Relaxed crystal structures

Ti4CO (I41md), relaxed in r2SCAN:
{"group": "I4_1md", "cell": {"a": 7.035, "c": 6.112}, "sites": [["Ti", "8b", 0, 0.203, 0], ["Ti", "8b", 0, 0.2043, 0.4949], ["C", "4a", 0, 0, 0.7427], ["O", "4a", 0, 0, 0.2525]]}

Ti6C2O (P42/mnm), relaxed in r2SCAN:
{"group": "P4_2/mnm", "cell": {"a": 4.987, "c": 9.24}, "sites": [["Ti", "4f", 0.2987, 0.2987, 0], ["Ti", "8j", 0.296, 0.296, 0.3355], ["C", "4e", 0, 0, 0.3311], ["O", "2a", 0, 0, 0]]}

Ti6C2O (C2/m), relaxed in r2SCAN:
{"group": "C2/m", "cell": {"a": 9.834, "b": 4.193, "c": 12.571, "beta": 115.17}, "sites": [["Ti", "4i", 0.3597, 0, 0.037], ["Ti", "4i", 0.3604, 0, 0.3696], ["Ti", "4i", 0.3565, 0, 0.7025], ["Ti", "4i", 0.8906, 0, 0.881], ["Ti", "4i", 0.8898, 0, 0.2134], ["Ti", "4i", 0.8917, 0, 0.5467], ["C", "4i", 0.1241, 0, 0.9578], ["O", "4i", 0.1256, 0, 0.2918], ["C", "4i", 0.1249, 0, 0.6249]]}

Ti3AlO (Cmcm), relaxed in r2SCAN:
{"group": "Cmcm", "cell": {"a": 8.028, "b": 8.123, "c": 8.464}, "sites": [["Ti", "8e", 0.207, 0, 0], ["Ti", "8f", 0, 0.2879, 0.0145], ["Ti", "8g", 0.2248, 0.7652, 0.25], ["Al", "4c", 0, 0.0268, 0.25], ["Al", "4c", 0, 0.5075, 0.25], ["O", "8d", 0.25, 0.25, 0]]}

Ti4CuO2 (Cmcm), relaxed in r2SCAN:
{"group": "Cmcm", "cell": {"a": 3.124, "b": 10.209, "c": 10.506}, "sites": [["Ti", "4a", 0, 0, 0], ["Ti", "4c", 0, 0.4233, 0.25], ["Ti", "8f", 0, 0.2602, 0.606], ["Cu", "4c", 0, 0.1136, 0.25], ["O", "8f", 0, 0.3718, 0.0617]]}

Ti4CO (I-4m2), relaxed in r2SCAN:
{"group": "I-4m2", "cell": {"a": 4.171, "c": 8.878}, "sites": [["Ti", "4e", 0, 0, 0.2324], ["Ti", "4f", 0, 0.5, 0.4846], ["C", "2a", 0, 0, 0], ["O", "2c", 0, 0.5, 0.25]]}

ScTiO (Imma), relaxed in r2SCAN:
{"group": "Imma", "cell": {"a": 4.439, "b": 4.077, "c": 9.25}, "sites": [["Sc", "4e", 0, 0.25, 0.6371], ["Ti", "4e", 0, 0.25, 0.0994], ["O", "4e", 0, 0.25, 0.8711]]}
